Relaxed structures: Li2HgBr4

The Li and Hg atoms of Li2HgBr4 were arranged in different patterns on the sites that they share. All patterns used one cell of 14 atoms with 6 of these sites, and the atoms and the lattice relaxed.

Li2HgBr4 (Fmm2), relaxed in HSE06:
{"group": "Fmm2", "cell": {"a": 8.489, "b": 8.49, "c": 11.783}, "sites": [["Br", "8c", 0, 0.2466, 0.6309], ["Br", "8d", 0.2466, 0, 0.3691], ["Hg", "4a", 0, 0, 0], ["Li", "8b", 0.25, 0.25, 0.25]]}

Li2HgBr4 (Fmm2), relaxed in PBEsol:
{"group": "Fmm2", "cell": {"a": 8.312, "b": 8.314, "c": 11.513}, "sites": [["Br", "8c", 0, 0.2367, 0.6274], ["Br", "8d", 0.2367, 0, 0.3726], ["Hg", "4a", 0, 0, 0], ["Li", "8b", 0.25, 0.25, 0.25]]}

Li2HgBr4 (Fmm2), relaxed in r2SCAN:
{"group": "Fmm2", "cell": {"a": 8.375, "b": 8.376, "c": 11.682}, "sites": [["Br", "8c", 0, 0.2385, 0.6284], ["Br", "8d", 0.2384, 0, 0.3716], ["Hg", "4a", 0, 0, 0], ["Li", "8b", 0.25, 0.25, 0.25]]}

Li2HgBr4 (Fmm2), relaxed in r2SCAN+SOC:
{"group": "Fmm2", "cell": {"a": 8.379, "b": 8.382, "c": 11.644}, "sites": [["Br", "8c", 0, 0.239, 0.6281], ["Br", "8d", 0.239, 0, 0.3718], ["Hg", "4a", 0, 0, 0.0001], ["Li", "8b", 0.25, 0.25, 0.25]]}

Li2HgBr4 (I-4), relaxed in HSE06:
{"group": "I-4", "cell": {"a": 5.93, "c": 11.995}, "sites": [["Br", "8g", 0.2387, 0.2545, 0.8777], ["Hg", "2c", 0, 0.5, 0.25], ["Li", "2a", 0, 0, 0], ["Li", "2d", 0, 0.5, 0.75]]}

Li2HgBr4 (started in I-4), relaxed in PBEsol:
{"group": "C2", "cell": {"a": 8.206, "b": 11.764, "c": 5.803, "beta": 134.99}, "sites": [["Br", "4c", 0.2354, 0.3822, 0.9819], ["Br", "4c", 0.2464, 0.1177, 0.5111], ["Hg", "2b", 0, 0.75, 0.5], ["Li", "2a", 0, 0, 0], ["Li", "2b", 0, 0.2501, 0.5]]}

Li2HgBr4 (started in I-4), relaxed in r2SCAN:
{"group": "C2", "cell": {"a": 8.304, "b": 11.862, "c": 5.872, "beta": 134.99}, "sites": [["Br", "4c", 0.2381, 0.381, 0.9813], ["Br", "4c", 0.2431, 0.119, 0.5051], ["Hg", "2b", 0, 0.75, 0.5], ["Li", "2a", 0, 0, 0], ["Li", "2b", 0, 0.25, 0.5]]}

Li2HgBr4 (started in I-4), relaxed in r2SCAN+SOC:
{"group": "C2", "cell": {"a": 8.291, "b": 11.864, "c": 5.862, "beta": 134.99}, "sites": [["Br", "4c", 0.2382, 0.3809, 0.9823], ["Br", "4c", 0.244, 0.1191, 0.5058], ["Hg", "2b", 0, 0.75, 0.5], ["Li", "2a", 0, 0, 0], ["Li", "2b", 0, 0.25, 0.5]]}

Li2HgBr4 (Ama2), relaxed in HSE06:
{"group": "Ama2", "cell": {"a": 8.494, "b": 8.524, "c": 11.681}, "sites": [["Br", "4b", 0.25, 0.0033, 0.1201], ["Br", "4b", 0.25, 0.0115, 0.6366], ["Br", "8c", 0.0059, 0.2723, 0.8746], ["Hg", "4a", 0, 0, 0.9705], ["Li", "4a", 0, 0, 0.5277], ["Li", "4b", 0.25, 0.254, 0.746]]}

Li2HgBr4 (Ama2), relaxed in PBEsol:
{"group": "Ama2", "cell": {"a": 8.41, "b": 8.421, "c": 10.985}, "sites": [["Br", "4b", 0.25, 0.0071, 0.6597], ["Br", "4b", 0.25, 0.0165, 0.1115], ["Br", "8c", 0.0042, 0.2138, 0.3706], ["Hg", "4a", 0, 0, 0.9501], ["Li", "4a", 0, 0, 0.5414], ["Li", "4b", 0.25, 0.2734, 0.7461]]}

Li2HgBr4 (Ama2), relaxed in r2SCAN:
{"group": "Ama2", "cell": {"a": 8.463, "b": 8.56, "c": 11.118}, "sites": [["Br", "4b", 0.25, 0.0097, 0.659], ["Br", "4b", 0.25, 0.0122, 0.1109], ["Br", "8c", 0.0012, 0.2153, 0.3731], ["Hg", "4a", 0, 0, 0.9477], ["Li", "4a", 0, 0, 0.5412], ["Li", "4b", 0.25, 0.2738, 0.745]]}

Li2HgBr4 (Ama2), relaxed in r2SCAN+SOC:
{"group": "Ama2", "cell": {"a": 8.443, "b": 8.531, "c": 11.184}, "sites": [["Br", "4b", 0.25, 0.0087, 0.6565], ["Br", "4b", 0.25, 0.012, 0.1121], ["Br", "8c", 0.0013, 0.2168, 0.373], ["Hg", "4a", 0, 0, 0.9507], ["Li", "4a", 0, 0, 0.5396], ["Li", "4b", 0.25, 0.2712, 0.745]]}

Li2HgBr4 (Aem2), relaxed in HSE06:
{"group": "Aem2", "cell": {"a": 8.464, "b": 8.439, "c": 11.892}, "sites": [["Br", "4c", 0.0076, 0.25, 0.8773], ["Br", "4c", 0.499, 0.25, 0.868], ["Br", "8d", 0.2391, 0.0034, 0.6271], ["Hg", "4b", 0.5, 0, 0.013], ["Li", "4a", 0, 0, 0.4856], ["Li", "4c", 0.2337, 0.25, 0.7519]]}

Li2HgBr4 (Aem2), relaxed in PBEsol:
{"group": "Aem2", "cell": {"a": 8.264, "b": 8.279, "c": 11.593}, "sites": [["Br", "4c", 0.0025, 0.25, 0.3734], ["Br", "4c", 0.4916, 0.25, 0.362], ["Br", "8d", 0.2374, 0.0064, 0.1325], ["Hg", "4b", 0.5, 0, 0.0113], ["Li", "4a", 0, 0, 0.4872], ["Li", "4c", 0.2347, 0.25, 0.7512]]}

Li2HgBr4 (Aem2), relaxed in r2SCAN:
{"group": "Aem2", "cell": {"a": 8.377, "b": 8.346, "c": 11.73}, "sites": [["Br", "4c", 0.0003, 0.25, 0.3748], ["Br", "4c", 0.4958, 0.25, 0.3625], ["Br", "8d", 0.2374, 0.0032, 0.1306], ["Hg", "4b", 0.5, 0, 0.0125], ["Li", "4a", 0, 0, 0.4869], ["Li", "4c", 0.233, 0.25, 0.752]]}

Li2HgBr4 (Aem2), relaxed in r2SCAN+SOC:
{"group": "Aem2", "cell": {"a": 8.368, "b": 8.331, "c": 11.732}, "sites": [["Br", "4c", 0.0002, 0.25, 0.3744], ["Br", "4c", 0.4951, 0.25, 0.3632], ["Br", "8d", 0.2379, 0.0035, 0.1305], ["Hg", "4b", 0.5, 0, 0.0126], ["Li", "4a", 0, 0, 0.4869], ["Li", "4c", 0.2339, 0.25, 0.752]]}
